Relaxed surfaces of Cs4Rb8SbV7Cu12O32 (R3m)

Miller indices refer to the conventional cell with roughly a = 12.4 Å, c = 26.3 Å. A slab's termination, or an adsorbate's site, needn't be the most stable one. Unless it was free, the lattice is the bulk crystal's, which may come from another functional.

A (10-11) slab (8 Cs, 24 Cu, 64 O, 16 Rb, 2 Sb and 14 V atoms), relaxed in r2SCAN with the first 73 atoms held:
128
Lattice="11.3222 0 0 -4.5229 10.3796 0 0 0 36.3338" pbc="T T F"
Rb 0.426 3.346 12.465
O 1.95 6.139 12.515
Rb 3.902 8.652 12.465
Cu 8.496 1.851 13.193
Cs 4.575 4.42 13.23
Cs -3.383 9.633 13.196
Cu 0.574 7.041 13.293
Rb 5.175 0.305 13.98
O 7.145 2.736 14
Rb 8.587 5.513 13.98
O -0.808 7.946 14.024
O 3.12 1.704 15.023
O 6.483 6.838 15.023
O 0.361 1.764 15.068
O 1.915 4.18 15.08
O 3.732 6.954 15.08
O 5.326 9.344 15.068
V 1.832 2.527 15.637
V 5.215 7.69 15.637
Cu -1.122 2.594 15.687
V 7.243 2.672 15.745
Cu 0.557 5.211 15.681
Cu 2.245 7.787 15.681
Cu 3.973 10.372 15.687
V -0.713 7.884 15.769
O 7.145 1.018 16.304
O 8.72 3.422 16.304
O -0.803 6.222 16.309
O 0.774 8.631 16.309
O 5.969 3.507 16.367
O -1.991 8.721 16.383
Rb -4.097 10.101 17.327
O 1.915 2.465 17.38
Rb 3.883 4.873 17.386
O 5.304 7.639 17.38
Cs 4.575 0.761 18.138
Cs 7.929 5.881 18.138
Cu 0.557 3.335 18.196
Cu 3.964 8.536 18.196
Rb 0.792 6.898 18.896
Rb 8.587 1.792 18.972
O -0.803 4.226 18.986
O 2.604 9.428 18.986
O 6.483 3.17 19.944
O -1.194 8.199 19.866
O 1.95 0.566 19.99
O 3.732 3.257 20.038
O 5.304 5.657 20.038
O 7.059 8.366 19.99
Cu 0.574 1.569 20.632
V 5.215 4.001 20.585
Sb -2.614 9.129 20.559
Cu 5.59 9.226 20.632
Cu 2.245 4.071 20.665
V -0.713 4.183 20.733
Cu 3.964 6.695 20.665
V 2.68 9.362 20.733
O -0.808 2.528 21.291
O 0.774 4.913 21.295
O 2.604 7.707 21.295
O 4.159 10.111 21.291
O -1.991 5.01 21.36
O 1.411 10.203 21.36
O 5.326 3.928 22.333
Rb 3.902 1.236 22.413
Rb 7.225 6.309 22.413
O -2.573 9.102 22.463
Cs 7.939 2.216 23.144
Cu 3.973 4.814 23.141
Cs 0.052 7.383 23.178
Cu -3.949 10.003 23.241
Rb 0.652 3.268 23.928
Rb 4.064 8.476 23.928
Cs 0.965 3.02 8.559
O 4.412 1.101 9.025
Rb 5.413 4.157 8.986
O 7 6.547 9.246
Cu 6.161 0.552 9.336
Rb -2.926 9.071 9.268
O 10.695 0.315 9.71
O 3.071 5.04 9.794
O 7.882 0.682 10.052
O 2.009 8.027 10.146
O 9.849 2.832 10.154
O 0.174 5.43 10.16
V 9.536 1.156 10.511
Sb 1.87 6.187 10.597
V 3.866 1.17 10.699
O 2.352 1.848 10.813
Cu 8.456 3.759 10.826
Cu 0.582 8.938 10.802
Cu -1.237 6.329 10.851
V 7.123 6.407 10.903
Cu 6.818 1.792 11.275
O 7.038 4.69 11.385
O -0.813 9.936 11.358
O -2.699 7.174 11.456
O 5.007 2.063 11.666
O 5.881 7.184 11.677
O 9.76 0.94 12.246
O 2.59 5.703 23.914
O 10.63 0.587 24.112
O -0.495 9.767 24.726
O 5.329 1.949 24.831
O -1.395 4.534 24.967
O -2.535 7.08 25.086
Cu -2.272 10.177 25.112
O 7.175 4.639 25.184
Cu 4.019 3.046 25.431
O 2.157 10.073 25.487
V 5.188 0.375 25.59
Cu 5.627 5.457 25.6
Cu 7.46 8.168 25.612
V 8.693 5.403 25.671
V 2.713 5.62 25.662
V 10.881 0.428 25.849
O 2.61 3.927 26.138
O 4.185 6.4 26.118
O 1.209 1.011 26.257
O 1.386 6.362 26.319
O 6.111 9.162 26.273
O 9.809 1.411 26.625
Cu 2.94 1.115 26.963
Rb 7.304 2.484 27.141
Rb -0.654 7.916 27.22
O 4.684 0.582 27.272
O 8.918 5.342 27.33
Cs 0.076 3.789 27.645

A (11-20) slab (8 Cs, 24 Cu, 64 O, 16 Rb, 2 Sb and 14 V atoms), relaxed in r2SCAN with the first 84 atoms held:
128
Lattice="11.3222 0 0 -2.2764 16.6426 0 0 0 31.9084" pbc="T T F"
Cs 5.66 -0.001 12.852
Rb 1.624 1.311 12.852
O 3.679 3.056 12.852
O 6.439 3.131 12.852
V 4.967 4.082 12.852
Cu 7.921 4.165 12.852
V -0.444 4.263 12.852
O 9.401 5.199 12.852
O 0.83 5.304 12.852
Rb 2.916 7.009 12.852
Cs -1.13 8.266 12.852
Rb 6.008 9.534 12.852
O 7.994 11.157 12.852
O -0.26 11.365 12.852
Sb 9.413 12.317 12.852
Cu 1.209 12.438 12.852
V 4.119 12.608 12.852
O 2.64 13.541 12.852
O 5.388 13.657 12.852
Rb 7.42 15.418 12.852
O -0.346 3.271 14.289
O 4.884 5.075 14.287
O 4.195 11.617 14.292
Cu 9.625 2.08 14.407
Cu 6.242 6.26 14.421
Cu 2.835 10.429 14.392
O 9.372 13.433 14.394
O 8.273 0.886 14.525
O 7.603 7.446 14.522
O 1.495 9.222 14.51
Cu -0.574 14.621 14.479
O 0.808 15.784 14.524
Cu 0.031 0.004 15.948
O 1.502 1.056 15.947
Rb 6.373 2.843 15.885
Cs 2.224 4.161 15.913
O 0.316 7.172 15.921
O 3.067 7.298 15.945
V 1.585 8.222 15.939
V 7.512 8.456 15.948
Rb 2.735 13.807 15.943
V 2.989 0.134 15.96
O 4.267 1.172 15.952
Rb 9.535 5.486 15.965
Cu 4.554 8.325 15.961
O 6.025 9.377 15.962
O 8.79 9.494 15.956
Rb -0.426 11.164 16.024
Cs 6.747 12.482 15.996
O 4.839 15.493 15.988
O 7.59 15.62 15.964
V 6.107 16.543 15.97
O 8.294 0.901 17.398
Cu 6.225 6.3 17.429
O 7.607 7.462 17.384
O 1.473 9.208 17.383
O 0.803 15.767 17.386
Cu 9.634 2.108 17.516
O 4.849 5.112 17.514
Cu 2.826 10.401 17.501
Cu -0.557 14.581 17.488
O -0.328 3.295 17.617
O 4.177 11.593 17.619
O 9.407 13.396 17.622
Rb 1.485 1.213 19.056
O 3.471 2.836 19.056
O 6.539 3.044 19.056
Sb 4.89 3.996 19.056
Cu 8.008 4.117 19.056
V -0.403 4.287 19.056
O 9.44 5.22 19.056
O 0.865 5.336 19.056
Rb 2.897 7.097 19.056
Cs 10.183 8.32 19.056
Rb 6.147 9.632 19.056
O 8.202 11.377 19.056
O -0.361 11.452 19.056
V 9.49 12.403 19.056
Cu 1.122 12.487 19.056
V 4.079 12.584 19.056
O 2.602 13.52 19.056
O 5.353 13.625 19.056
Rb 7.439 15.33 19.056
Cs 3.393 16.588 19.056
O 5.11 5.007 8.324
O 7.647 7.333 8.45
O 1.373 9.032 8.493
Cu 6.139 6.321 8.562
Cs 2.656 4.548 9.554
Rb 9.59 5.625 9.601
Rb -0.206 10.918 9.615
Cu 4.798 8.221 9.722
O 3.272 7.322 9.824
V 1.67 8.087 9.805
V 7.641 8.4 9.834
O 0.589 6.81 9.939
O 6.186 9.345 9.897
O 9.002 9.313 9.891
O 7.687 7.336 11.248
Cu 6.264 6.225 11.282
O 1.526 9.108 11.267
O -0.414 3.129 11.472
O 4.836 5.133 11.5
Cu 2.793 10.365 11.464
O 4.168 11.529 11.509
Cu 9.268 2.414 11.984
Cu 2.469 10.735 19.925
Cu 9.593 2.043 20.445
O -0.355 3.208 20.399
O 4.109 11.45 20.437
O 9.359 13.454 20.409
O 8.325 0.786 20.641
Cu -0.535 14.546 20.626
O 0.888 15.657 20.66
O 1.663 1.023 22.012
O 4.479 0.992 22.017
O 5.112 15.131 21.969
V 3.118 0.078 22.074
O 7.795 15.643 22.084
V 6.193 16.408 22.103
Cu -2.001 16.543 22.186
Rb 6.593 2.597 22.294
Rb 2.791 13.946 22.307
Cs 7.179 12.869 22.354
Cu -0.661 14.643 23.346
O 8.172 0.71 23.415
O 0.848 15.655 23.459
O -1.689 13.328 23.585

A (10-11) slab (8 Cs, 24 Cu, 64 O, 16 Rb, 2 Sb and 14 V atoms), relaxed in r2SCAN with the first 72 atoms held:
128
Lattice="11.3222 0 0 -4.5229 10.3796 0 0 0 36.375" pbc="T T F"
Cs -2.224 5.215 13.134
Cs 1.13 10.335 13.134
Cu 1.688 2.611 13.193
Cu 5.08 7.789 13.193
Rb 9.837 0.973 13.892
O 0.328 3.502 13.983
Rb 1.788 6.246 13.968
O 3.719 8.68 13.983
O 7.852 2.273 14.862
O -0.316 7.624 14.94
O 4.783 2.44 14.987
O 6.473 5.02 14.987
O -3.067 7.711 15.035
O -1.495 10.111 15.035
Sb 6.432 3.203 15.556
Cu 3.314 3.301 15.628
Cu 5.097 6.023 15.628
V -1.585 8.455 15.582
Cu 1.688 0.77 15.662
V 0.403 3.437 15.73
Cu 6.768 8.525 15.662
V 3.81 8.637 15.73
O 0.328 1.781 16.291
O 1.883 4.185 16.287
O 3.715 6.982 16.287
O 5.297 9.367 16.291
O -0.865 4.278 16.357
O 2.532 9.464 16.357
O -1.473 8.382 17.329
Rb 4.949 0.383 17.409
Rb 8.425 5.69 17.409
O 6.473 3.177 17.459
Cs 1.14 6.67 18.14
Cu -2.826 9.268 18.138
Cs 9.098 1.457 18.175
Cu 5.097 4.078 18.237
Rb 1.788 2.55 18.925
Rb 5.175 7.722 18.925
O -4.177 10.153 18.945
O 3.715 4.983 18.968
O 6.438 1.218 20.024
O -0.316 3.876 19.968
O 8.255 3.991 20.024
O -1.473 6.382 20.012
O 3.12 9.121 19.968
O 0.361 9.181 20.012
Cu 5.08 2.248 20.625
V -1.585 4.728 20.581
Cu 6.768 4.824 20.625
Cu -2.826 7.409 20.631
V 1.832 9.944 20.581
Cu -1.122 10.011 20.631
V 3.81 4.921 20.713
V -4.079 10.089 20.689
O 1.921 0.46 21.249
O 7.145 8.435 21.249
O 10.492 0.544 21.312
O 3.719 3.259 21.253
O 5.297 5.668 21.253
O 2.532 5.758 21.327
Rb 8.406 1.91 22.33
O -1.495 4.676 22.325
Rb 0.426 7.138 22.272
O 1.915 9.882 22.325
Cu 5.08 0.372 23.14
Cs 1.13 2.919 23.082
Cu 8.487 5.573 23.14
Cs 4.575 8.178 23.082
Rb 5.315 3.935 23.84
O 3.719 1.263 23.931
O 7.127 6.465 23.931
Rb -2.735 9.209 23.916
Cs 5.692 3.688 8.71
O 8.087 2.119 9.027
O 1.228 6.612 9.049
Rb -1.564 4.853 9.149
Rb 1.726 9.875 9.149
Cu 2.764 5.606 9.541
O 4.234 1.224 9.89
O 7.369 6.009 9.89
O 1.459 1.134 10.102
O 6.343 8.589 10.102
O 2.953 3.659 10.184
O 4.624 6.21 10.184
O -0.757 7.912 10.476
V 2.914 1.925 10.595
V 6.199 6.939 10.595
V 0.615 7.014 10.631
Cu 0.012 2.01 10.721
V 8.262 2.005 10.691
Cu 4.962 9.565 10.721
Cu 1.427 4.263 11.093
Cu 3.461 7.368 11.093
O 8.173 0.313 11.21
O 9.777 2.762 11.21
O 6.991 2.837 11.38
O 0.204 5.552 11.522
O 1.79 7.975 11.522
Rb -2.74 9.212 11.909
O 3.054 1.762 12.333
O 6.404 6.876 12.333
Rb 4.936 4.184 12.466
O 11.023 0.196 24.605
O 0.453 5.265 24.762
O 2.154 7.861 24.762
O 8.29 0.228 24.877
O 9.902 2.689 24.877
Cu -1.198 5.938 25.244
Cu 0.877 9.106 25.244
Cu 6.781 1.002 25.444
V 9.804 0.995 25.39
Cu 8.59 3.763 25.444
V 3.899 1.109 25.674
Sb 1.775 6.254 25.724
V 7.34 6.362 25.674
O 3.321 5.241 25.815
O 5.387 1.915 26.127
O 7.196 4.676 26.127
O -2.407 7.062 26.094
O -0.636 9.765 26.094
O 2.686 1.912 26.435
O 6.12 7.153 26.435
Cu -0.591 7.804 26.726
O 9.97 0.886 27.052
Rb 0.357 3.136 27.159
Rb 4.067 8.799 27.159
O 0.981 6.774 27.371
Cs 4.944 4.178 27.834

A (0001) slab (8 Cs, 24 Cu, 64 O, 16 Rb, 2 Sb and 14 V atoms), relaxed in r2SCAN with the first 76 atoms held:
128
Lattice="12.4083 0 0 -6.2042 10.7459 0 0 0 33.9419" pbc="T T F"
Cu 1.555 0.898 12.604
Cu 4.664 0.881 12.629
Cu 7.744 0.881 12.629
Cu 10.853 0.898 12.604
Cu 3.095 3.598 12.629
Cu 9.313 3.598 12.629
Cu -1.627 6.224 12.641
Cu 1.627 6.224 12.641
Cu 4.635 6.266 12.629
Cu 7.773 6.266 12.629
Cu 0 9.043 12.641
Cu 6.204 8.95 12.604
O 1.437 0.83 14.404
O 4.765 0.823 14.434
O 7.644 0.823 14.434
O 10.971 0.83 14.404
O 3.095 3.715 14.434
O 9.314 3.715 14.434
O -1.672 6.199 14.447
O 1.672 6.199 14.447
O 4.534 6.208 14.434
O 7.874 6.208 14.434
O 0 9.094 14.447
O 6.204 9.087 14.404
Rb 6.204 3.582 14.52
Rb 0 3.595 14.689
Rb -3.091 8.949 14.689
Rb 3.091 8.949 14.689
V 0 0 14.956
V 6.204 0.007 15.002
V 3.108 5.369 15.002
V 9.3 5.369 15.002
O 0 0 16.601
O -3.1 5.374 16.649
O 3.1 5.374 16.649
O 0 10.743 16.649
Cs 3.061 1.767 16.958
Cs 9.348 1.767 16.958
Cs 0 7.164 16.984
Cs 6.204 7.212 16.958
O 6.204 3.582 17.084
O 0 3.543 17.385
O -3.135 8.974 17.385
O 3.135 8.974 17.385
Sb 6.204 3.582 18.917
V 0 3.564 19.031
V -3.118 8.964 19.031
V 3.118 8.964 19.031
Rb 0 0 19.295
Rb -3.033 5.413 19.336
Rb 3.033 5.413 19.336
Rb 0 10.666 19.336
O -1.435 2.743 19.595
O 1.435 2.743 19.595
O 4.662 2.692 19.592
O 7.746 2.692 19.592
O 0 5.232 19.569
O 6.204 5.363 19.592
O -4.546 8.132 19.595
O -1.673 8.13 19.569
O 1.673 8.13 19.569
O 4.546 8.132 19.595
O -3.112 10.617 19.595
O 3.112 10.617 19.595
Cu 3.109 0.017 21.397
Cu 9.3 0.017 21.397
Cu 4.577 2.642 21.409
Cu 7.831 2.642 21.409
Cu 1.569 2.684 21.397
Cu 10.84 2.684 21.397
Cu 0 5.368 21.372
Cu 6.204 5.461 21.409
Cu 4.664 8.045 21.397
Cu 7.744 8.045 21.397
Cu -1.555 8.062 21.372
Cu 1.555 8.062 21.372
O -0.343 7.362 8.329
Cs 6.159 0.112 8.478
Cs 9.187 5.356 8.478
O 3.315 1.702 8.642
O 9.095 1.913 8.632
O 6.388 7.024 8.642
Sb -0.043 7.189 10.14
V 3.177 1.765 10.271
V 9.217 1.842 10.271
Rb 0.127 3.358 10.325
V 6.264 7.112 10.271
Rb 3.36 8.957 10.325
Rb -3.314 9.077 10.326
Rb 6.033 3.681 10.436
O 1.723 0.941 10.802
O 4.615 0.936 10.838
O 7.79 0.994 10.827
O 10.664 1.007 10.797
O 3.147 3.42 10.829
O 9.239 3.502 10.827
O -1.565 6.264 10.827
O 1.501 6.298 10.807
O 4.816 6.311 10.829
O 7.701 6.281 10.838
O 6.251 8.784 10.802
O -0.003 8.969 10.827
O 3.145 0.086 23.202
O 9.263 0.165 23.201
O 1.72 2.585 23.206
O 4.591 2.595 23.214
O 10.693 2.641 23.201
O 7.808 2.656 23.201
O -0.046 5.54 23.172
O 6.252 5.472 23.214
O -1.508 8.034 23.163
O 1.383 8.016 23.172
O 4.826 7.963 23.206
O 7.702 7.98 23.202
Rb -2.946 5.278 23.566
Rb 0.161 10.658 23.566
Rb 12.236 0.1 23.696
Rb 2.927 5.474 23.699
V -0.065 7.202 23.723
V 3.152 1.751 23.76
V 9.25 1.823 23.763
V 6.264 7.14 23.76
O 3.25 1.685 25.398
O 9.133 1.891 25.391
O 6.37 7.089 25.398
O -0.185 7.271 25.351
Cs 6.231 3.567 25.471
Cs -3.069 8.936 25.467

A (20-25) slab (12 Cs, 36 Cu, 96 O, 24 Rb, 3 Sb and 21 V atoms), relaxed in r2SCAN with the first 71 atoms held:
192
Lattice="12.4083 0 0 -6.2042 25.0648 0 0 0 28.5993" pbc="T T F"
O 0 12.067 12.137
O -3.135 24.558 12.177
O 3.135 24.558 12.177
Cu 6.204 4.859 12.504
Cu -3.109 17.393 12.536
Cu 3.109 17.393 12.536
Cu 0 4.818 12.595
O 3.1 10.243 12.892
O 9.308 10.243 12.892
O 6.204 22.744 12.857
O 0 22.778 12.889
O 4.531 1.624 13.147
O 7.877 1.624 13.147
O 4.662 14.219 13.118
O 7.746 14.219 13.118
O 1.658 1.641 13.168
O 10.75 1.641 13.168
O -1.435 14.185 13.156
O 1.435 14.185 13.156
V 3.086 0.652 13.347
V 9.322 0.652 13.347
Sb 6.204 13.111 13.259
V 0 13.204 13.328
O 0 6.045 13.921
O 6.204 6.021 13.885
O -3.109 18.573 13.907
O 3.109 18.573 13.907
Rb 0 18.728 13.875
Rb 3.091 6.318 13.992
Rb 9.317 6.318 13.992
Rb 6.204 18.837 14.005
Cs -3.143 21.73 14.348
Cs 3.143 21.73 14.348
Cu 4.649 2.934 14.388
Cu 7.759 2.934 14.388
Cu 1.54 2.963 14.394
Cu 10.868 2.963 14.394
Cs 6.204 9.146 14.398
Cs 0 9.199 14.383
Cu -1.569 15.487 14.402
Cu 1.569 15.487 14.402
Cu 4.577 15.525 14.382
Cu 7.831 15.525 14.382
Rb 3.033 12.096 14.839
Rb 9.376 12.096 14.839
Rb 6.204 24.628 14.782
Rb 0 24.714 14.755
O 0 12.388 14.879
O -3.112 24.93 14.906
O 3.112 24.93 14.906
O 6.204 12.311 14.987
V 6.204 5.221 15.44
V 0 5.248 15.478
V -3.096 17.788 15.471
V 3.096 17.788 15.471
O 4.767 4.242 15.626
O 7.641 4.242 15.626
O 1.44 4.268 15.642
O 10.969 4.268 15.642
O -1.67 16.791 15.651
O 1.67 16.791 15.651
O 4.532 16.807 15.654
O 7.876 16.807 15.654
O 0 20.522 15.708
O 3.135 8.186 15.936
O 9.273 8.186 15.936
O 6.204 20.76 15.896
Cu 3.109 1.022 16.295
Cu 9.3 1.022 16.295
Cu 0 13.552 16.262
Cu 6.204 13.512 16.354
O 0 3.496 7.996
O 6.204 3.191 8.612
O -2.759 15.83 8.578
O 2.759 15.83 8.578
Sb 0 4.748 9.312
O 1.543 5.911 9.512
O 10.865 5.911 9.512
Cu 2.56 7.603 9.478
Cu 9.848 7.603 9.478
O 4.474 17.856 9.474
O 7.935 17.856 9.474
O 4.714 5.349 9.608
O 7.695 5.349 9.608
V -2.94 17.051 9.64
V 2.94 17.051 9.64
O -1.538 18.168 9.62
O 1.538 18.168 9.62
Cu 0 19.717 9.624
V 6.204 4.408 9.686
O 2.887 9.351 10.125
O 9.521 9.351 10.125
O 0 21.69 10.155
O 6.204 22.486 10.18
Rb 6.204 9.77 10.301
Rb -3.058 22.332 10.293
Rb 3.058 22.332 10.293
Rb 0 9.949 10.442
Rb 6.204 16.052 10.741
Cu -4.541 19.207 10.674
Cu 4.541 19.207 10.674
Cu 4.669 6.657 10.838
Cu 7.739 6.657 10.838
Rb 3.109 3.372 10.934
Rb 9.299 3.372 10.934
Cs -3.009 13.255 10.859
Cs 3.009 13.255 10.859
Rb 0 15.979 10.911
Cs 6.204 0.497 10.987
O 0 3.847 11.018
Cs 0 0.232 11.052
Cu -1.848 19.228 11.092
Cu 1.848 19.228 11.092
O 6.204 3.572 11.238
Cu -1.276 6.684 11.224
Cu 1.276 6.684 11.224
O -2.982 16.198 11.189
O 2.982 16.198 11.189
V 6.204 21.624 11.621
V 3.056 8.966 11.847
V 9.353 8.966 11.847
O 6.204 12.005 11.764
O -4.749 20.628 11.762
O 4.749 20.628 11.762
V 0 21.441 11.89
O 4.52 8.027 12.025
O 7.888 8.027 12.025
O -1.655 8.055 12.35
O 1.655 8.055 12.35
O -1.467 20.57 12.259
O 1.467 20.57 12.259
O -4.751 22.955 16.498
O 4.751 22.955 16.498
O 6.204 6.326 16.664
O 0 6.365 16.691
O -3.123 18.916 16.686
O 3.123 18.916 16.686
V 6.204 22.072 16.902
O -1.664 10.307 16.957
O 1.664 10.307 16.957
O 4.558 10.306 17.008
O 7.85 10.306 17.008
O -1.519 22.847 16.992
O 1.519 22.847 16.992
V 3.108 9.311 17.169
V 9.3 9.311 17.169
Sb 0 21.67 17.155
O 0 14.758 17.587
O 6.204 14.75 17.644
O 3.093 2.203 17.656
O 9.315 2.203 17.656
Cu -4.386 24.264 17.706
Cu 4.386 24.264 17.706
Cs 3.022 5.483 17.819
Cs 9.386 5.483 17.819
Cs 6.204 17.576 17.878
Cs 0 17.698 17.901
Rb 6.204 2.359 18.098
Cu -1.488 11.704 18.087
Cu 1.488 11.704 18.087
Cu 4.725 11.705 18.139
Cu 7.683 11.705 18.139
Cu -1.681 24.246 18.139
Cu 1.681 24.246 18.139
Rb -3.215 21.009 18.499
Rb 3.215 21.009 18.499
O 3.079 8.466 18.623
O 9.329 8.466 18.623
Rb 0 8.603 18.567
Rb 6.204 8.558 18.564
O 6.204 21.799 18.642
O 0 20.786 18.791
V 0 13.971 19.135
O 1.532 0.183 19.234
O 10.877 0.183 19.234
V 2.919 1.323 19.165
V 9.489 1.323 19.165
V 6.204 13.968 19.2
Cu 6.204 23.701 19.175
O -1.439 13.001 19.337
O 1.439 13.001 19.337
O 4.431 0.493 19.382
O 7.977 0.493 19.382
O 4.767 12.999 19.4
O 7.641 12.999 19.4
O 2.659 2.438 20.341
O 9.75 2.438 20.341
O 0 15.165 20.294
O 6.204 15.188 20.333
Rb -3.07 14.521 20.785
Rb 3.07 14.521 20.785
Rb 0 1.792 20.995
